Relaxed structures from a DFT study of interstitial La at the Lomer edge dislocation in Si (Fd-3m)

They can include metastable forms and reference structures, such as a clean host or a free molecule. Learned potentials proposed many of the starting structures, and made any amorphous part.

The defect in the dipole's cell (LaSi560, charge +1), relaxed in r2SCAN:
561
Lattice="19.118 -19.3038 -1.9265 19.1181 19.3038 1.9234 0 0 15.3992" pbc="T T T"
Si 19.21 -17.248 -0.002
Si 21.225 -15.863 -0.002
Si 17.406 -15.834 -0.002
Si 15.893 -11.682 -0.001
Si 19.631 -11.739 -0.002
Si 23.472 -11.731 -0.003
Si 12.127 -11.554 -0.001
Si 25.452 -10.368 -0.003
Si 10.195 -10.29 -0.001
Si 14.052 -10.293 -0.001
Si 17.783 -10.321 -0.002
Si 21.553 -10.345 -0.002
Si 8.278 -6.473 -0.001
Si 12.115 -6.473 -0.002
Si 15.822 -6.312 -0.002
Si 19.521 -6.197 -0.004
Si 23.387 -6.171 -0.006
Si 31.337 -6.104 -0.037
Si 27.366 -6.035 0.011
Si 10.196 -5.237 -0.001
Si 6.498 -5.023 -0.001
Si 13.896 -5.023 -0.002
Si 17.57 -4.814 -0.002
Si 21.38 -4.804 -0.001
Si 33.382 -4.768 -0.017
Si 25.278 -4.744 -0.001
Si 29.409 -4.674 -0.038
Si 9.004 -1.244 -0.002
Si 11.383 -1.245 -0.001
Si 5.421 -0.763 -0.001
Si 14.963 -0.763 -0.003
Si 1.558 -0.708 -0.003
Si 18.822 -0.704 -0.005
Si 22.678 -0.659 -0.006
Si 35.931 -0.671 -0.007
Si 32.015 -0.555 -0.006
Si 26.471 -0.46 -0.023
Si 18.867 -18.589 1.925
Si 17.586 -14.482 1.925
Si 21.4 -14.494 1.923
Si 19.537 -13.104 1.924
Si 23.4 -13.133 1.923
Si 15.828 -12.996 1.923
Si 10.197 -9.011 1.924
Si 14.051 -9.009 1.924
Si 17.782 -8.985 1.923
Si 21.55 -8.954 1.923
Si 25.45 -8.934 1.923
Si 29.324 -8.934 1.922
Si 8.265 -7.746 1.924
Si 12.128 -7.746 1.924
Si 15.894 -7.622 1.923
Si 19.625 -7.562 1.923
Si 23.469 -7.569 1.922
Si 27.384 -7.492 1.922
Si 10.193 -3.994 1.924
Si 6.595 -3.724 1.924
Si 13.791 -3.725 1.924
Si 17.349 -3.461 1.923
Si 21.123 -3.437 1.923
Si 24.942 -3.378 1.923
Si 29.669 -3.399 1.922
Si 33.675 -3.408 1.922
Si 8.51 -2.476 1.924
Si 11.876 -2.477 1.924
Si 5.008 -2.096 1.925
Si 15.376 -2.095 1.923
Si 19.139 -2.046 1.923
Si 22.936 -2.021 1.923
Si 31.834 -2.016 1.923
Si 35.682 -2.031 1.922
Si 26.6 -1.789 1.922
La 29.145 -0.62 1.922
Si 7.942 1.897 1.924
Si 12.442 1.897 1.924
Si 3.946 2.023 1.924
Si 16.437 2.025 1.923
Si 20.288 2.061 1.923
Si 24.052 2.138 1.923
Si 34.54 2.108 1.922
Si 27.613 2.517 1.922
Si 30.994 2.485 1.923
Si 10.192 3.113 1.924
Si 6.049 3.346 1.924
Si 14.335 3.344 1.924
Si 18.276 3.442 1.923
Si 22.079 3.491 1.924
Si 25.67 3.738 1.923
Si 32.933 3.72 1.922
Si 29.315 4.011 1.922
Si 8.26 7.484 1.924
Si 12.134 7.48 1.923
Si 16.042 7.563 1.923
Si 19.875 7.569 1.923
Si 23.612 7.628 1.923
Si 27.381 7.751 1.923
Si 10.199 8.924 1.923
Si 14.066 8.923 1.921
Si 17.955 8.958 1.923
Si 21.722 8.987 1.923
Si 25.456 9.012 1.923
Si 23.692 12.992 1.922
Si 16.148 13.117 1.915
Si 19.998 13.103 1.92
Si 18.141 14.492 1.921
Si 21.944 14.488 1.923
Si 21.224 -15.863 3.849
Si 15.893 -11.682 3.849
Si 19.631 -11.739 3.849
Si 23.472 -11.731 3.848
Si 25.452 -10.367 3.848
Si 10.196 -10.289 3.85
Si 14.053 -10.292 3.849
Si 17.784 -10.321 3.848
Si 21.553 -10.345 3.848
Si 8.279 -6.473 3.85
Si 12.116 -6.472 3.849
Si 15.822 -6.312 3.849
Si 19.521 -6.197 3.849
Si 27.366 -6.035 3.834
Si 10.197 -5.237 3.849
Si 6.498 -5.022 3.85
Si 13.896 -5.023 3.849
Si 17.57 -4.814 3.848
Si 21.38 -4.804 3.846
Si 25.278 -4.744 3.846
Si 9.003 -1.244 3.849
Si 11.383 -1.245 3.85
Si 14.962 -0.763 3.85
Si 7.551 0.548 3.85
Si 12.833 0.548 3.85
Si 34.132 0.779 3.848
Si 10.194 4.573 3.849
Si 6.173 4.743 3.849
Si 14.214 4.74 3.849
Si 18.105 4.809 3.85
Si 33.014 5.023 3.848
Si 8.234 6.038 3.849
Si 12.155 6.035 3.849
Si 16.108 6.165 3.85
Si 23.671 6.318 3.849
Si 27.388 6.479 3.85
Si 31.237 6.478 3.849
Si 17.965 10.344 3.849
Si 21.73 10.321 3.848
Si 25.461 10.295 3.848
Si 14.074 10.353 3.849
Si 16.05 11.727 3.849
Si 19.887 11.741 3.848
Si 23.618 11.682 3.848
Si 12.155 11.798 3.849
Si 22.154 15.841 3.848
Si 18.376 15.853 3.848
Si 20.358 17.251 3.848
Si 19.21 -17.248 3.851
Si 17.403 -15.837 3.85
Si 12.129 -11.552 3.852
Si 23.387 -6.171 3.851
Si 31.337 -6.104 3.882
Si 33.381 -4.768 3.862
Si 29.409 -4.674 3.882
Si 5.421 -0.763 3.851
Si 1.558 -0.708 3.852
Si 18.822 -0.704 3.852
Si 22.677 -0.659 3.853
Si 35.932 -0.671 3.851
Si 32.015 -0.556 3.85
Si 26.471 -0.46 3.869
Si 3.615 0.671 3.851
Si 16.766 0.674 3.85
Si 20.628 0.721 3.85
Si 24.425 0.852 3.884
Si 28.034 1.322 3.915
Si 30.525 1.278 3.895
Si 21.908 4.836 3.853
Si 25.602 5.035 3.852
Si 29.313 5.251 3.852
Si 19.961 6.208 3.85
Si 29.321 -3.119 5.743
Si 27.025 -1.876 5.741
Si 18.859 -18.593 5.774
Si 17.586 -14.483 5.775
Si 21.401 -14.494 5.774
Si 19.537 -13.105 5.774
Si 23.4 -13.132 5.773
Si 15.83 -12.995 5.774
Si 10.197 -9.01 5.775
Si 14.051 -9.008 5.774
Si 17.781 -8.986 5.774
Si 21.549 -8.956 5.774
Si 25.453 -8.93 5.771
Si 29.321 -8.929 5.773
Si 8.266 -7.745 5.775
Si 12.128 -7.746 5.774
Si 15.894 -7.622 5.774
Si 19.624 -7.564 5.774
Si 23.466 -7.571 5.774
Si 27.382 -7.478 5.766
Si 10.195 -3.992 5.774
Si 6.587 -3.722 5.775
Si 13.803 -3.722 5.774
Si 17.38 -3.459 5.773
Si 21.201 -3.435 5.772
Si 25.145 -3.339 5.764
Si 33.486 -3.349 5.771
Si 8.507 -2.477 5.774
Si 11.882 -2.477 5.774
Si 4.993 -2.096 5.775
Si 15.395 -2.096 5.773
Si 19.186 -2.049 5.773
Si 23.038 -2.015 5.772
Si 35.586 -2.023 5.775
Si 31.582 -1.907 5.771
Si 7.942 1.897 5.775
Si 12.442 1.896 5.775
Si 3.946 2.023 5.776
Si 16.436 2.025 5.776
Si 20.287 2.061 5.778
Si 24.039 2.144 5.811
Si 34.537 2.101 5.779
Si 31 2.492 5.826
Si 10.192 3.113 5.775
Si 6.049 3.346 5.775
Si 14.335 3.345 5.776
Si 18.276 3.441 5.776
Si 22.072 3.498 5.791
Si 25.663 3.742 5.784
Si 32.936 3.721 5.773
Si 29.311 4.008 5.778
Si 8.26 7.485 5.774
Si 12.134 7.48 5.775
Si 16.042 7.564 5.775
Si 19.875 7.569 5.776
Si 23.612 7.629 5.774
Si 27.381 7.752 5.775
Si 10.199 8.924 5.775
Si 14.066 8.924 5.777
Si 17.955 8.958 5.776
Si 21.722 8.988 5.773
Si 25.457 9.013 5.774
Si 23.692 12.992 5.774
Si 16.147 13.118 5.782
Si 19.997 13.104 5.776
Si 18.14 14.492 5.776
Si 21.944 14.488 5.774
Si 27.6 2.521 5.851
Si 19.207 -17.249 7.698
Si 21.223 -15.865 7.698
Si 17.398 -15.842 7.698
Si 15.894 -11.682 7.699
Si 19.631 -11.738 7.699
Si 23.473 -11.729 7.697
Si 12.131 -11.551 7.699
Si 25.452 -10.364 7.697
Si 10.197 -10.289 7.699
Si 14.054 -10.291 7.699
Si 17.784 -10.321 7.699
Si 21.553 -10.344 7.699
Si 8.276 -6.471 7.699
Si 12.116 -6.471 7.699
Si 15.825 -6.31 7.699
Si 19.526 -6.195 7.697
Si 23.393 -6.163 7.695
Si 27.351 -6.03 7.692
Si 31.282 -6.04 7.692
Si 10.196 -5.237 7.699
Si 6.494 -5.022 7.699
Si 13.898 -5.023 7.699
Si 17.575 -4.814 7.698
Si 21.39 -4.805 7.697
Si 25.286 -4.735 7.693
Si 33.344 -4.745 7.697
Si 29.314 -4.568 7.69
Si 9.004 -1.244 7.699
Si 11.385 -1.245 7.699
Si 5.417 -0.765 7.7
Si 14.97 -0.764 7.699
Si 1.55 -0.71 7.7
Si 18.838 -0.708 7.699
Si 22.707 -0.667 7.699
Si 35.916 -0.669 7.698
Si 31.975 -0.553 7.697
Si 26.642 -0.548 7.691
Si 7.549 0.547 7.699
Si 12.838 0.546 7.699
Si 3.611 0.669 7.7
Si 16.776 0.67 7.699
Si 20.646 0.713 7.698
Si 24.507 0.774 7.701
Si 34.107 0.762 7.699
Si 28.115 1.226 7.719
Si 30.497 1.22 7.716
Si 10.193 4.573 7.7
Si 6.173 4.743 7.699
Si 14.214 4.741 7.701
Si 18.104 4.809 7.701
Si 21.904 4.841 7.713
Si 25.597 5.04 7.708
Si 33.019 5.023 7.7
Si 29.314 5.25 7.706
Si 8.234 6.038 7.7
Si 12.154 6.036 7.701
Si 16.107 6.165 7.702
Si 19.958 6.211 7.706
Si 23.667 6.322 7.702
Si 27.388 6.478 7.7
Si 31.239 6.476 7.699
Si 14.084 10.338 7.716
Si 17.966 10.345 7.702
Si 21.73 10.321 7.699
Si 25.461 10.297 7.698
Si 16.052 11.723 7.707
Si 19.888 11.74 7.701
Si 23.618 11.682 7.699
Si 12.171 11.776 7.722
Si 22.128 15.844 7.699
Si 18.308 15.865 7.699
Si 20.32 17.252 7.699
Si 18.859 -18.593 9.622
Si 17.586 -14.484 9.62
Si 21.401 -14.494 9.622
Si 19.537 -13.106 9.622
Si 23.401 -13.132 9.622
Si 15.83 -12.995 9.623
Si 10.197 -9.009 9.623
Si 14.052 -9.007 9.623
Si 17.782 -8.985 9.623
Si 21.552 -8.952 9.622
Si 25.451 -8.927 9.622
Si 29.314 -8.923 9.622
Si 8.265 -7.745 9.624
Si 12.128 -7.745 9.624
Si 15.895 -7.621 9.623
Si 19.626 -7.562 9.623
Si 23.47 -7.563 9.622
Si 27.379 -7.475 9.622
Si 10.195 -3.992 9.624
Si 6.586 -3.722 9.624
Si 13.804 -3.722 9.623
Si 17.384 -3.459 9.623
Si 21.208 -3.436 9.622
Si 25.154 -3.343 9.622
Si 33.473 -3.347 9.622
Si 29.314 -3.112 9.622
Si 8.507 -2.477 9.623
Si 11.883 -2.478 9.624
Si 4.991 -2.097 9.624
Si 15.398 -2.097 9.623
Si 19.192 -2.051 9.623
Si 23.048 -2.02 9.623
Si 35.577 -2.024 9.622
Si 27.047 -1.897 9.622
Si 31.574 -1.905 9.622
Si 7.942 1.896 9.624
Si 12.444 1.895 9.623
Si 3.944 2.022 9.624
Si 16.443 2.022 9.623
Si 20.299 2.055 9.622
Si 24.088 2.105 9.623
Si 34.53 2.098 9.621
Si 27.613 2.483 9.621
Si 31.002 2.476 9.622
Si 10.193 3.111 9.624
Si 6.048 3.345 9.624
Si 14.338 3.342 9.624
Si 18.285 3.435 9.622
Si 22.101 3.469 9.623
Si 25.688 3.724 9.622
Si 32.928 3.715 9.622
Si 29.311 3.988 9.622
Si 8.259 7.486 9.625
Si 12.131 7.482 9.626
Si 16.043 7.56 9.631
Si 19.869 7.577 9.625
Si 23.609 7.635 9.624
Si 27.382 7.754 9.623
Si 10.195 8.928 9.625
Si 14.069 8.917 9.636
Si 17.95 8.962 9.627
Si 21.72 8.991 9.624
Si 25.457 9.015 9.623
Si 23.685 12.995 9.623
Si 16.12 13.134 9.624
Si 19.983 13.109 9.624
Si 18.12 14.496 9.624
Si 21.934 14.489 9.623
Si 19.21 -17.248 11.545
Si 21.224 -15.864 11.546
Si 17.402 -15.838 11.546
Si 15.893 -11.683 11.548
Si 19.631 -11.739 11.546
Si 23.472 -11.729 11.547
Si 12.128 -11.553 11.545
Si 25.452 -10.364 11.547
Si 10.196 -10.29 11.547
Si 14.053 -10.292 11.547
Si 17.783 -10.322 11.548
Si 21.553 -10.345 11.545
Si 8.276 -6.471 11.549
Si 12.116 -6.471 11.548
Si 15.825 -6.31 11.548
Si 19.526 -6.195 11.548
Si 23.394 -6.163 11.549
Si 10.196 -5.237 11.549
Si 6.494 -5.022 11.549
Si 13.898 -5.023 11.548
Si 17.575 -4.815 11.548
Si 21.39 -4.805 11.548
Si 33.344 -4.745 11.547
Si 9.004 -1.244 11.548
Si 11.385 -1.245 11.549
Si 5.417 -0.765 11.549
Si 14.97 -0.764 11.547
Si 1.55 -0.71 11.548
Si 18.838 -0.708 11.547
Si 22.706 -0.666 11.547
Si 35.916 -0.669 11.544
Si 31.975 -0.553 11.546
Si 7.549 0.546 11.548
Si 12.838 0.546 11.548
Si 3.611 0.669 11.549
Si 16.776 0.67 11.547
Si 20.646 0.714 11.547
Si 24.507 0.774 11.545
Si 34.107 0.762 11.544
Si 28.115 1.226 11.524
Si 30.497 1.22 11.529
Si 10.193 4.572 11.548
Si 6.173 4.743 11.548
Si 14.214 4.739 11.548
Si 18.109 4.802 11.546
Si 21.905 4.839 11.534
Si 25.598 5.039 11.537
Si 33.019 5.022 11.543
Si 29.314 5.249 11.538
Si 8.233 6.037 11.548
Si 12.153 6.034 11.548
Si 16.114 6.155 11.548
Si 19.96 6.208 11.541
Si 23.669 6.32 11.543
Si 27.389 6.477 11.545
Si 31.239 6.475 11.545
Si 21.725 10.324 11.549
Si 25.459 10.298 11.548
Si 14.062 10.367 11.549
Si 17.956 10.351 11.55
Si 16.039 11.735 11.549
Si 19.881 11.744 11.549
Si 23.615 11.683 11.548
Si 12.134 11.823 11.549
Si 22.124 15.844 11.548
Si 18.301 15.866 11.548
Si 20.316 17.251 11.548
Si 27.351 -6.03 11.552
Si 31.282 -6.04 11.552
Si 25.286 -4.735 11.552
Si 29.314 -4.568 11.555
Si 26.642 -0.548 11.554
Si 24.039 2.144 13.435
Si 27.6 2.52 13.393
Si 31 2.492 13.419
Si 18.867 -18.589 13.471
Si 17.586 -14.482 13.471
Si 21.4 -14.494 13.471
Si 19.537 -13.104 13.471
Si 23.4 -13.132 13.471
Si 15.828 -12.996 13.473
Si 10.196 -9.011 13.473
Si 14.05 -9.01 13.472
Si 17.781 -8.987 13.472
Si 21.549 -8.956 13.47
Si 25.452 -8.93 13.473
Si 29.321 -8.929 13.471
Si 8.265 -7.747 13.473
Si 12.127 -7.747 13.472
Si 15.893 -7.623 13.472
Si 19.624 -7.564 13.471
Si 23.466 -7.571 13.47
Si 27.382 -7.478 13.478
Si 10.195 -3.992 13.473
Si 6.587 -3.722 13.473
Si 13.803 -3.722 13.473
Si 17.38 -3.459 13.472
Si 21.201 -3.435 13.473
Si 25.145 -3.339 13.48
Si 33.486 -3.349 13.473
Si 29.321 -3.119 13.501
Si 8.507 -2.477 13.473
Si 11.882 -2.477 13.474
Si 4.993 -2.096 13.474
Si 15.395 -2.096 13.473
Si 19.186 -2.049 13.473
Si 23.038 -2.015 13.473
Si 35.586 -2.023 13.469
Si 27.025 -1.876 13.504
Si 31.582 -1.906 13.473
Si 7.942 1.897 13.473
Si 12.442 1.896 13.472
Si 3.946 2.023 13.473
Si 16.436 2.024 13.471
Si 20.288 2.059 13.469
Si 34.537 2.1 13.463
Si 10.192 3.112 13.473
Si 6.048 3.346 13.473
Si 14.335 3.343 13.472
Si 18.278 3.437 13.473
Si 22.072 3.497 13.456
Si 25.663 3.741 13.461
Si 32.936 3.721 13.471
Si 29.31 4.008 13.467
Si 8.259 7.485 13.472
Si 12.132 7.482 13.471
Si 16.045 7.558 13.466
Si 19.876 7.568 13.469
Si 23.612 7.628 13.47
Si 27.382 7.752 13.469
Si 10.196 8.928 13.472
Si 14.07 8.916 13.461
Si 17.956 8.956 13.469
Si 21.723 8.986 13.471
Si 25.457 9.012 13.471
Si 23.685 12.994 13.472
Si 16.119 13.135 13.474
Si 19.983 13.109 13.473
Si 18.119 14.496 13.473
Si 21.934 14.488 13.473
Si 28.034 1.321 15.328
Si 30.526 1.278 15.35
Si 7.551 0.548 15.398
Si 12.833 0.548 15.398
Si 3.615 0.671 15.398
Si 16.766 0.674 15.396
Si 20.629 0.719 15.396
Si 34.132 0.779 15.395
Si 24.425 0.852 15.362
Si 10.193 4.573 15.397
Si 6.173 4.743 15.398
Si 14.214 4.74 15.397
Si 18.105 4.809 15.396
Si 21.909 4.836 15.392
Si 25.602 5.035 15.393
Si 33.014 5.023 15.396
Si 29.313 5.251 15.392
Si 8.234 6.038 15.398
Si 12.155 6.035 15.397
Si 16.107 6.165 15.396
Si 19.961 6.208 15.396
Si 23.671 6.318 15.396
Si 27.388 6.479 15.395
Si 31.237 6.478 15.394
Si 14.085 10.338 15.381
Si 17.968 10.342 15.394
Si 21.731 10.319 15.395
Si 25.461 10.294 15.396
Si 16.053 11.721 15.39
Si 19.888 11.738 15.395
Si 23.618 11.681 15.396
Si 12.171 11.776 15.375
Si 22.128 15.844 15.397
Si 18.308 15.866 15.397
Si 20.32 17.252 15.397
